Relaxed structures from a DFT study of these cases:
- Ti on Zn's site with added H near the interface of amorphous HfO2 on amorphous InGaZn4O7
- Ti on Zn's site near the interface of amorphous HfO2 on amorphous InGaZn4O7

They can include metastable forms and reference structures, such as a clean host or a free molecule. Learned potentials proposed many of the starting structures, and made any amorphous part.

A periodic cell (Ga11HHf40In11O157TiZn43, charge +3), relaxed in r2SCAN:
264
Lattice="11 0 0 0 11 0 0 0 26.5684" pbc="T T T"
O 4.389 8.588 0.117
O 2.925 6.487 0.647
O 10.907 7.133 0.571
In 1.543 2.519 0.828
O 6.754 8.985 0.932
O 9.711 9.521 0.876
Zn 0.175 10.798 1.045
Zn 7.303 7.121 1.12
O 6.147 5.556 1.304
Zn 2.848 8.38 1.433
Zn 5.869 1.799 1.469
O 1.33 4.473 1.476
O 5.151 10.98 1.536
O 1.84 9.96 1.564
In 7.98 10.531 1.583
O 10.885 1.598 1.977
Zn 4.395 6.01 1.96
Zn 3.315 0.051 2.196
Zn 10.149 7.955 2.197
O 7.799 1.467 2.264
O 2.635 1.863 2.483
Zn 5.535 9.17 2.535
O 5.387 3.254 2.611
O 8.895 4.141 2.625
Ga 9.311 2.378 2.708
Zn 6.92 4.367 2.679
O 8.402 7.253 2.781
O 4.245 7.813 2.85
Zn 1.46 5.173 3.235
O 3.44 5.438 3.623
O 0.093 6.5 3.649
O 7.052 9.978 3.6
Zn 0.972 1.843 3.711
In 3.725 3.222 3.765
O 10.227 9.164 3.926
O 3.988 10.556 4.044
In 9.046 5.685 4.1
Zn 5.777 0.213 4.443
O 1.71 3.525 4.448
Zn 8.167 8.628 4.397
O 9.947 1.878 4.458
O 7.096 4.859 4.61
Ga 3.649 7.086 4.552
O 2.174 8.324 4.573
Zn 10.103 10.946 4.675
Ga 0.383 7.943 4.769
O 1.26 0.294 5.108
O 5.012 2.05 5.064
Ga 2.704 10.008 5.168
Zn 6.351 3.359 5.474
O 8.248 7.18 5.668
O 5.021 7.4 5.729
O 10.039 4.926 5.848
Zn 1.03 4.656 5.932
Zn 6.503 6.146 6.039
Zn 9.544 3.031 6.065
O 8.943 10.485 6.156
O 2.337 6.048 6.346
O 5.984 10.82 6.451
O 0.063 7.929 6.579
Ga 1.182 1.291 6.682
Zn 4.639 1.291 6.787
O 7.76 2.404 6.759
O 0.417 2.917 6.921
O 5.399 4.549 6.892
Zn 5.295 8.959 6.853
O 3.203 9.449 6.898
Ga 7.669 0.496 6.972
In 9.465 6.529 7.293
Zn 10.155 9.543 7.345
O 2.842 1.123 7.498
Zn 3.73 5.293 7.476
Zn 1.997 7.64 7.508
O 0.302 0.127 7.834
O 7.701 5.482 8.029
In 6.652 3.634 8.403
O 6.279 8.293 8.448
O 5.248 2.058 8.501
Ga 2.601 10.384 8.495
Zn 0.719 3.832 8.67
O 10.747 5.528 8.684
O 9.34 8.367 8.741
O 7.688 0.201 8.796
O 2.663 4.09 8.874
O 3.514 6.845 8.954
O 1.517 8.911 8.967
Zn 3.344 2.302 9.19
O 4.285 10.288 9.429
Zn 5.828 0.507 9.451
Ga 0.296 0.86 9.545
In 6.716 6.443 9.585
Zn 4.544 8.352 9.678
O 10.845 2.569 9.844
In 7.626 9.291 9.87
O 2.088 0.605 10.001
H 1.225 6.955 10.036
O 5.427 4.824 10.069
In 10.805 8.92 10.234
O 7.423 3.01 10.424
Ga 10.236 5.731 10.395
O 10 10.924 10.415
In 3.38 5.377 10.458
Zn 8.248 1.223 10.555
O 0.68 6.963 10.847
O 8.45 6.053 10.86
O 6.096 7.925 10.973
O 4.071 2.122 11.088
O 6.722 10.93 11.177
In 3.699 0.037 11.424
Zn 5.658 3.285 11.364
O 8.964 8.81 11.501
Zn 8.406 4.186 11.645
O 10.421 4.475 11.716
Zn 10.72 2.531 11.787
O 3.832 9.008 11.809
O 1.062 9.493 11.886
O 2.244 4.44 12.005
O 3.703 6.604 12.249
Zn 2.601 2.568 12.285
Zn 9.437 10.53 12.334
O 9.102 1.503 12.433
Zn 8.338 7.293 12.509
Ti 2.222 8.264 12.514
Ga 5.141 7.755 12.63
O 0.998 1.626 12.935
Zn 0.659 5.243 13.054
Zn 6.435 10.932 13.128
O 5.22 3.912 13.18
O 4.45 0.376 13.401
O 6.64 6.944 13.424
Zn 3.55 4.977 13.452
O 8.288 4.08 13.561
O 1.399 6.971 13.649
Zn 1.003 10.722 13.642
O 9.602 6.589 13.847
O 6.745 1.704 14.012
Zn 6.569 5.014 13.963
O 10.227 9.894 13.988
Ga 8.481 2.288 14.062
O 2.372 9.222 14.105
O 2.97 2.759 14.263
O 7.299 9.622 14.28
Zn 10.747 8.021 14.351
O 0.024 4.121 14.585
O 4.682 8.184 14.559
Hf 4.91 2.252 14.695
Hf 1.097 2.43 14.999
Zn 4.093 10.134 14.958
O 3.078 5.546 15.205
O 9.717 1.606 15.317
Hf 9.367 5.168 15.288
O 1.368 0.482 15.459
Hf 2.617 7.506 15.495
Hf 6.681 7.837 15.459
Hf 8.871 10.265 15.51
O 7.371 5.85 15.573
O 5.068 3.793 16.036
O 4.747 0.788 16.088
O 0.745 7.935 16.084
O 8.596 8.33 16.137
O 8.211 3.68 16.161
O 7.632 0.555 16.477
O 1.828 3.217 16.729
O 3.138 9.198 16.704
O 10.356 9.966 16.844
O 5.632 6.734 16.949
O 5.962 9.243 16.893
Hf 3.329 4.655 17.013
O 9.837 6 17.037
Hf 1.409 10.312 17.109
Hf 8.754 2.105 17.323
Hf 6.629 4.8 17.331
O 3.052 6.684 17.467
Hf 5.894 0.194 17.633
Hf 10.273 7.923 17.569
Hf 4.604 8.091 18
O 10.22 3.555 18.113
O 1.948 0.808 18.203
O 7.25 3.017 18.347
O 10.223 1.057 18.352
O 4.808 4.52 18.44
Hf 0.876 2.426 18.584
O 7.687 5.908 18.713
O 0.765 9.084 18.686
O 7.535 0.463 18.937
O 4.712 10.025 18.88
O 8.904 8.674 18.951
O 2.244 4.082 19.099
O 5.128 1.63 19.177
Hf 9.51 5.147 19.217
O 0.151 6.578 19.186
Hf 9.294 10.669 19.618
O 5.559 7.533 19.742
Hf 4.182 3.397 20.044
Hf 7.164 2.101 20.339
Hf 7.631 7.736 20.257
O 8.594 3.689 20.432
Hf 1.584 5.621 20.362
Hf 4.357 0.118 20.508
O 0.557 2.148 20.551
O 2.652 7.46 20.631
Hf 1.196 8.931 20.596
O 2.417 10.48 20.659
O 8.925 1.182 20.882
O 10.805 4.709 20.891
O 8.882 6.446 20.981
O 10.818 10.403 21.023
O 3.3 1.843 21.058
O 5.852 3.532 21.095
O 8.261 9.581 21.234
O 3.401 4.891 21.298
O 6.128 0.607 21.417
Hf 4.645 7.426 21.647
Hf 9.908 2.8 21.669
O 4.695 9.502 21.788
Hf 1.577 0.938 21.879
O 10.958 7.914 22.036
O 6.667 8.017 22.127
O 1.319 5.835 22.451
O 5.684 5.921 22.578
Hf 10.035 5.978 22.614
O 7.783 2.584 22.675
Hf 6.55 10.07 22.669
O 1.581 3.061 22.897
O 1.508 9.645 22.941
Hf 9.889 9.874 22.865
O 10.807 1.132 23.01
Hf 6.465 4.12 23.014
Hf 2.808 4.498 23.239
O 10.195 3.978 23.319
O 3.548 7.385 23.356
O 8.164 5.493 23.483
Hf 1.502 7.641 23.516
O 8.259 10.876 23.545
O 4.566 3.468 23.64
O 2.559 0.863 23.681
O 8.871 8.195 23.707
Hf 7.045 7.132 24.087
O 5.696 0.621 24.22
O 10.9 6.719 24.541
O 6.045 8.94 24.473
Hf 0.385 2.486 24.576
Hf 7.692 1.486 24.66
O 10.735 9.698 24.75
O 2.392 5.713 24.845
Hf 4.074 1.838 24.872
Hf 1.834 10.428 24.932
O 7.124 3.564 25.004
Zn 9.042 4.143 25.023
O 9.464 2.078 25.193
O 5.563 6.093 25.204
O 2.111 8.435 25.297
O 2.337 2.957 25.452
Hf 3.884 7.151 25.459
Hf 9.809 8.13 25.68
O 3.625 0.017 25.811
O 10.906 4.123 25.816
O 8.122 7.078 25.897
O 0.842 0.892 26.006
Hf 5.53 10.171 26.096
O 7.254 0.367 26.301
Zn 5.862 4.393 26.297
O 5.041 2.604 26.423
Hf 1.052 5.662 26.445

A periodic cell (Ga11HHf40In11O157TiZn43, charge +3), relaxed in r2SCAN:
264
Lattice="11 0 0 0 11 0 0 0 26.5684" pbc="T T T"
O 4.388 8.588 0.119
O 2.923 6.489 0.645
O 10.906 7.128 0.568
In 1.541 2.518 0.823
O 6.758 8.985 0.934
O 9.719 9.516 0.877
Zn 0.189 10.79 1.042
Zn 7.305 7.121 1.114
O 6.154 5.556 1.3
Zn 2.85 8.379 1.43
Zn 5.881 1.803 1.459
O 1.327 4.472 1.479
O 5.157 10.982 1.533
O 1.836 9.949 1.618
In 7.988 10.532 1.571
Zn 4.399 6.012 1.943
O 10.889 1.597 1.974
Zn 3.324 0.054 2.189
Zn 10.15 7.948 2.191
O 7.806 1.466 2.258
O 2.643 1.864 2.476
Zn 5.538 9.18 2.533
O 5.407 3.256 2.609
O 8.9 4.144 2.649
Ga 9.315 2.38 2.705
Zn 6.928 4.387 2.689
O 8.409 7.239 2.783
O 4.258 7.81 2.854
Zn 1.474 5.172 3.238
O 3.456 5.429 3.607
O 7.07 9.977 3.604
Zn 0.977 1.839 3.701
O 0.102 6.499 3.661
In 3.739 3.217 3.754
O 10.221 9.168 3.942
O 4.01 10.555 4.041
In 9.062 5.684 4.128
Zn 5.801 0.222 4.441
Zn 8.157 8.591 4.362
O 9.949 1.883 4.453
O 1.722 3.513 4.451
Ga 3.684 7.068 4.547
O 7.099 4.899 4.623
O 2.191 8.307 4.606
Zn 10.091 10.953 4.675
Ga 0.383 7.951 4.768
O 5.045 2.055 5.049
O 1.268 0.295 5.097
Ga 2.712 10.014 5.144
Zn 6.361 3.385 5.465
O 8.303 7.199 5.691
O 5.039 7.413 5.748
Zn 1.031 4.623 5.934
O 10.054 4.925 5.886
Zn 9.541 3.023 6.067
Zn 6.536 6.162 6.099
O 9.028 10.597 6.247
O 2.382 5.997 6.287
O 6.012 10.829 6.45
O 0.123 7.941 6.597
Ga 1.209 1.289 6.671
Zn 4.698 1.337 6.793
O 7.752 2.439 6.766
O 0.394 2.879 6.942
O 5.389 4.543 6.888
Zn 5.348 8.973 6.858
O 3.168 9.457 6.899
Ga 7.672 0.538 7.011
In 9.496 6.532 7.347
Zn 2.07 7.653 7.31
Zn 10.171 9.54 7.369
O 2.889 1.19 7.453
Zn 3.712 5.24 7.478
O 0.515 0.002 7.863
O 7.665 5.536 8.006
In 6.643 3.67 8.411
Ga 2.631 10.487 8.441
O 5.256 2.083 8.52
O 6.318 8.32 8.465
Zn 0.655 3.836 8.699
O 7.664 0.259 8.829
O 10.759 5.558 8.753
O 9.387 8.383 8.766
O 2.625 4.118 8.868
O 3.451 6.967 8.948
O 1.587 8.888 9.031
Zn 3.356 2.35 9.212
O 4.266 10.316 9.43
Ga 0.29 0.82 9.548
H 2.151 8.212 9.462
Zn 5.788 0.567 9.562
In 6.758 6.456 9.642
Zn 4.617 8.396 9.691
O 10.773 2.517 9.809
In 7.649 9.341 9.876
O 2.095 0.658 9.963
O 5.362 4.889 10.052
O 7.402 3.078 10.421
In 3.268 5.475 10.433
In 10.779 8.843 10.362
O 10.005 10.86 10.383
Ga 10.402 5.863 10.504
Zn 8.234 1.285 10.552
O 8.524 6.099 10.863
O 6.1 7.941 10.999
O 4.089 2.074 11.086
O 0.702 7.078 11.109
O 6.75 10.945 11.196
Zn 5.615 3.34 11.342
O 8.914 8.836 11.542
In 3.542 10.978 11.455
Zn 8.456 4.238 11.612
O 10.456 4.462 11.702
Zn 10.743 2.532 11.767
O 3.764 8.938 11.752
O 1.171 9.626 11.845
O 2.243 4.427 11.986
Zn 2.627 2.565 12.274
O 3.662 6.589 12.274
Zn 9.403 10.561 12.335
O 9.105 1.517 12.398
Ti 2.115 8.145 12.44
Zn 8.313 7.298 12.528
Ga 5.094 7.759 12.639
O 1.009 1.629 12.917
Zn 0.662 5.23 13.06
Zn 6.393 10.913 13.126
O 5.215 3.902 13.178
O 4.407 0.339 13.386
Zn 3.544 4.949 13.448
O 6.605 6.933 13.421
O 8.287 4.08 13.535
Zn 1.011 10.688 13.619
O 1.377 6.929 13.725
Zn 6.568 5.007 13.949
O 9.574 6.59 13.863
O 6.734 1.688 13.998
Ga 8.467 2.289 14.032
O 10.216 9.882 13.97
O 2.337 9.143 14.058
O 2.97 2.756 14.256
O 7.278 9.614 14.279
Zn 10.728 8.011 14.378
O 0.013 4.099 14.586
O 4.674 8.186 14.559
Hf 4.907 2.241 14.693
Zn 4.036 10.119 14.938
Hf 1.096 2.413 14.981
O 3.097 5.538 15.201
O 9.692 1.583 15.289
Hf 9.359 5.156 15.281
O 1.365 0.458 15.43
Hf 2.609 7.498 15.468
Hf 6.669 7.829 15.453
Hf 8.857 10.265 15.492
O 7.361 5.841 15.569
O 5.066 3.773 16.034
O 4.738 0.773 16.076
O 8.195 3.668 16.144
O 0.741 7.968 16.106
O 8.589 8.326 16.127
O 7.616 0.546 16.472
O 1.822 3.205 16.717
O 3.129 9.195 16.684
O 10.326 9.975 16.846
O 5.618 6.721 16.942
O 5.957 9.226 16.898
Hf 3.321 4.65 17.007
O 9.831 5.996 17.028
Hf 1.387 10.289 17.087
Hf 8.74 2.096 17.305
Hf 6.62 4.792 17.319
O 3.039 6.673 17.47
Hf 5.88 0.176 17.621
Hf 10.254 7.92 17.561
Hf 4.587 8.078 17.992
O 10.212 3.553 18.097
O 1.92 0.793 18.179
O 7.246 3.008 18.338
O 10.203 1.063 18.35
O 4.802 4.511 18.433
Hf 0.866 2.418 18.569
O 7.681 5.901 18.707
O 0.738 9.088 18.688
O 7.519 0.445 18.935
O 8.887 8.668 18.947
O 4.692 10.014 18.874
O 2.236 4.072 19.094
O 5.12 1.622 19.171
Hf 9.503 5.138 19.206
O 0.141 6.572 19.18
Hf 9.287 10.663 19.604
O 5.548 7.522 19.736
Hf 4.177 3.392 20.035
Hf 7.62 7.725 20.249
Hf 7.156 2.09 20.325
Hf 1.577 5.618 20.348
O 8.586 3.681 20.425
Hf 4.349 0.112 20.499
O 0.55 2.145 20.543
O 2.642 7.458 20.623
Hf 1.188 8.931 20.591
O 2.407 10.482 20.648
O 8.916 1.173 20.876
O 10.798 4.704 20.885
O 3.293 1.84 21.05
O 8.873 6.439 20.976
O 10.808 10.399 21.02
O 5.847 3.523 21.09
O 8.253 9.572 21.233
O 3.401 4.896 21.287
O 6.119 0.6 21.414
Hf 4.637 7.418 21.638
Hf 9.899 2.792 21.66
O 4.686 9.494 21.781
Hf 1.572 0.939 21.868
O 10.949 7.913 22.035
O 6.657 8.009 22.122
O 1.313 5.834 22.442
O 5.677 5.914 22.579
Hf 10.032 5.97 22.602
O 7.782 2.577 22.675
Hf 6.542 10.063 22.661
O 1.585 3.064 22.896
O 1.514 9.638 22.93
Hf 9.875 9.868 22.852
O 10.806 1.13 23.006
Hf 6.46 4.112 23.006
Hf 2.81 4.504 23.227
O 10.194 3.97 23.313
O 3.54 7.375 23.35
O 8.161 5.486 23.48
Hf 1.495 7.638 23.51
O 8.25 10.87 23.541
O 4.562 3.464 23.637
O 2.558 0.864 23.671
O 8.861 8.19 23.703
Hf 7.039 7.125 24.079
O 5.69 0.617 24.224
O 10.897 6.713 24.537
O 6.035 8.932 24.471
Hf 0.382 2.485 24.569
Hf 7.69 1.483 24.651
O 10.732 9.689 24.736
O 2.391 5.708 24.843
Hf 4.068 1.837 24.869
Hf 1.829 10.427 24.912
O 7.118 3.559 24.999
Zn 9.037 4.14 25.013
O 9.461 2.074 25.189
O 5.558 6.093 25.206
O 2.11 8.437 25.291
O 2.33 2.95 25.455
Hf 3.88 7.154 25.452
Hf 9.808 8.123 25.669
O 3.616 0.012 25.809
O 10.902 4.119 25.815
O 8.12 7.074 25.893
O 0.841 0.881 26.003
Hf 5.526 10.171 26.088
O 7.251 0.366 26.297
Zn 5.86 4.391 26.292
O 5.034 2.605 26.423
Hf 1.05 5.656 26.442

A periodic cell (Ga11HHf40In11O157TiZn43, charge +3), relaxed in r2SCAN:
264
Lattice="11 0 0 0 11 0 0 0 26.5684" pbc="T T T"
O 4.409 8.593 0.101
O 2.933 6.502 0.636
O 10.911 7.149 0.592
In 1.527 2.555 0.803
O 6.76 9.005 0.949
O 9.707 9.538 0.898
Zn 0.163 10.824 1.045
Zn 7.311 7.143 1.137
O 6.15 5.581 1.298
Zn 2.847 8.402 1.394
Zn 5.864 1.813 1.469
O 1.347 4.499 1.473
O 1.848 9.988 1.508
O 5.152 10.995 1.531
In 7.976 10.55 1.604
Zn 4.393 6.028 1.949
O 10.873 1.623 1.981
Zn 3.313 0.071 2.181
Zn 10.133 7.97 2.22
O 7.789 1.487 2.276
O 2.63 1.885 2.449
Zn 5.533 9.199 2.543
O 5.372 3.298 2.571
Ga 9.302 2.394 2.731
O 8.892 4.159 2.656
Zn 6.92 4.39 2.674
O 8.384 7.285 2.809
O 4.236 7.844 2.823
Zn 1.436 5.188 3.241
O 3.419 5.474 3.617
O 7.016 10.001 3.643
Zn 0.975 1.849 3.689
In 3.707 3.265 3.712
O 0.073 6.498 3.668
O 10.232 9.162 3.945
O 3.961 10.578 4.042
In 9.015 5.721 4.131
O 1.7 3.529 4.44
Zn 5.739 0.212 4.493
O 9.927 1.877 4.48
Ga 3.65 7.135 4.511
Zn 8.156 8.679 4.48
O 7.065 4.881 4.606
O 2.162 8.335 4.584
Zn 10.104 10.946 4.681
Ga 0.377 7.93 4.795
O 5.01 2.081 5.001
O 1.236 0.31 5.08
Ga 2.684 10.026 5.179
Zn 6.358 3.372 5.472
O 8.21 7.185 5.707
O 5.004 7.411 5.708
Zn 0.986 4.645 5.936
O 9.99 4.945 5.882
Zn 6.472 6.154 6.048
Zn 9.517 3.051 6.076
O 8.836 10.398 6.075
O 2.255 6.016 6.406
Ga 1.092 1.321 6.647
O 0.001 7.9 6.587
O 5.922 10.896 6.575
Zn 4.457 1.498 6.696
O 7.74 2.407 6.755
Ga 7.702 0.517 6.938
O 0.375 2.962 6.934
O 5.357 4.542 6.871
Zn 5.213 8.938 6.869
O 3.234 9.527 6.889
Zn 10.09 9.512 7.315
In 9.422 6.514 7.352
O 2.739 1.141 7.472
Zn 3.676 5.248 7.465
O 0.032 0.223 7.693
Zn 1.836 7.493 7.659
O 7.647 5.471 8.053
In 6.559 3.642 8.429
O 5.124 2.093 8.458
O 6.223 8.325 8.478
Ga 2.551 10.393 8.479
Zn 5.695 0.281 8.741
Zn 0.63 3.886 8.708
O 9.252 8.367 8.727
O 7.625 0.218 8.806
O 10.799 5.664 8.784
O 2.602 4.04 8.886
O 3.451 6.835 8.928
O 1.394 8.98 8.855
Zn 3.22 2.225 9.264
Ga 0.124 0.875 9.421
O 4.235 10.263 9.396
In 6.737 6.444 9.639
Zn 4.487 8.298 9.686
O 10.713 2.581 9.802
O 1.916 0.586 9.908
In 7.582 9.313 9.913
O 5.358 4.86 10.07
In 10.756 8.858 10.192
O 7.361 3.053 10.435
In 3.265 5.38 10.422
O 9.921 10.873 10.352
Ga 10.393 5.906 10.543
Zn 8.017 1.22 10.609
O 8.509 6.091 10.879
O 6.056 7.914 10.995
O 4.067 2.032 11.109
H 1.564 10.435 11.119
O 0.659 7.18 11.166
Zn 5.589 3.314 11.346
O 6.579 10.888 11.288
In 4.381 10.967 11.441
O 8.912 8.836 11.52
Zn 8.464 4.214 11.587
Zn 10.694 2.505 11.737
O 10.478 4.478 11.703
O 3.77 8.974 11.743
O 1.147 9.763 11.73
O 2.282 4.351 11.998
Zn 2.589 2.433 12.276
O 3.615 6.609 12.259
Zn 9.508 10.55 12.299
O 9.052 1.488 12.404
Ti 2.138 8.074 12.357
Zn 8.327 7.309 12.534
Ga 5.089 7.745 12.648
O 0.939 1.636 12.949
Zn 0.706 5.163 13.062
O 5.237 3.891 13.188
Zn 6.588 10.94 13.307
Zn 3.547 4.892 13.447
O 6.61 6.924 13.426
O 4.565 0.326 13.515
O 8.335 4.089 13.525
Zn 1.08 10.702 13.646
O 1.415 6.884 13.668
Zn 6.608 4.994 13.938
O 9.57 6.609 13.886
O 10.284 9.864 13.95
O 2.295 9.098 13.957
O 6.797 1.73 14.087
Ga 8.534 2.314 14.069
O 2.985 2.707 14.253
Zn 10.789 7.988 14.345
O 7.386 9.548 14.313
O 4.688 8.183 14.549
O 0.042 4.113 14.61
Hf 4.931 2.25 14.726
Hf 1.095 2.403 15.001
Zn 4.084 10.108 14.986
O 3.118 5.523 15.19
O 9.786 1.593 15.302
Hf 9.387 5.166 15.293
O 1.444 0.451 15.447
Hf 2.635 7.483 15.427
Hf 6.72 7.815 15.465
Hf 8.953 10.231 15.513
O 7.386 5.823 15.576
O 5.084 3.801 16.049
O 4.777 0.826 16.147
O 8.242 3.643 16.131
O 0.77 7.864 16.076
O 8.631 8.313 16.18
O 7.696 0.507 16.476
O 3.158 9.205 16.627
O 1.843 3.211 16.726
O 10.434 9.932 16.828
O 5.97 9.233 16.873
Hf 3.342 4.655 17.016
O 5.668 6.727 16.959
O 9.847 5.972 17.064
Hf 1.459 10.313 17.121
Hf 8.779 2.088 17.322
Hf 6.644 4.787 17.333
O 3.081 6.689 17.443
Hf 5.93 0.175 17.634
Hf 10.325 7.894 17.574
Hf 4.619 8.078 17.985
O 10.23 3.532 18.127
O 1.986 0.811 18.215
O 10.254 1.026 18.336
O 7.278 3.012 18.339
O 4.821 4.518 18.447
Hf 0.898 2.422 18.585
O 7.699 5.9 18.725
O 0.844 9.048 18.673
O 7.561 0.469 18.936
O 4.713 10.02 18.861
O 8.959 8.668 18.964
O 2.259 4.076 19.102
O 5.159 1.626 19.19
Hf 9.524 5.139 19.221
O 0.175 6.566 19.196
Hf 9.311 10.669 19.629
O 5.577 7.54 19.734
Hf 4.197 3.386 20.048
Hf 7.179 2.101 20.342
Hf 7.656 7.731 20.25
O 8.607 3.687 20.438
Hf 1.602 5.603 20.381
Hf 4.377 0.111 20.502
O 0.569 2.132 20.546
O 2.671 7.441 20.647
Hf 1.215 8.912 20.592
O 2.441 10.455 20.677
O 8.944 1.184 20.885
O 10.819 4.699 20.9
O 8.902 6.442 20.985
O 10.843 10.391 21.018
O 3.313 1.825 21.057
O 5.867 3.533 21.097
O 8.278 9.582 21.234
O 3.402 4.858 21.317
O 6.149 0.602 21.415
Hf 4.668 7.428 21.645
Hf 9.928 2.8 21.671
O 4.725 9.499 21.782
Hf 1.588 0.921 21.88
O 10.982 7.901 22.039
O 6.695 8.01 22.123
O 1.332 5.821 22.468
O 5.696 5.922 22.573
Hf 10.048 5.979 22.623
O 7.794 2.584 22.679
Hf 6.581 10.066 22.662
O 1.568 3.043 22.871
Hf 9.924 9.875 22.878
O 10.812 1.119 23.009
Hf 6.477 4.122 23.017
O 1.486 9.65 22.965
O 10.204 3.977 23.328
Hf 2.804 4.465 23.26
O 3.571 7.417 23.358
O 8.179 5.496 23.491
Hf 1.525 7.633 23.521
O 8.283 10.875 23.547
O 4.581 3.461 23.633
O 2.559 0.858 23.689
O 8.9 8.193 23.71
Hf 7.067 7.137 24.09
O 5.714 0.625 24.22
O 6.074 8.947 24.47
Hf 0.393 2.483 24.564
O 10.918 6.725 24.56
Hf 7.707 1.485 24.658
O 2.407 5.728 24.838
O 10.733 9.724 24.784
Hf 4.089 1.833 24.866
O 7.138 3.566 25.009
Zn 9.057 4.138 25.033
Hf 1.839 10.43 24.955
O 9.478 2.081 25.196
O 5.582 6.092 25.195
O 2.115 8.434 25.305
O 2.352 2.983 25.408
Hf 3.907 7.154 25.447
Hf 9.82 8.143 25.697
O 3.641 0.019 25.808
O 10.931 4.122 25.825
O 8.128 7.101 25.909
O 0.857 0.92 26.014
Hf 5.548 10.179 26.092
O 7.269 0.376 26.306
Zn 5.873 4.398 26.3
O 5.044 2.612 26.415
Hf 1.061 5.689 26.44
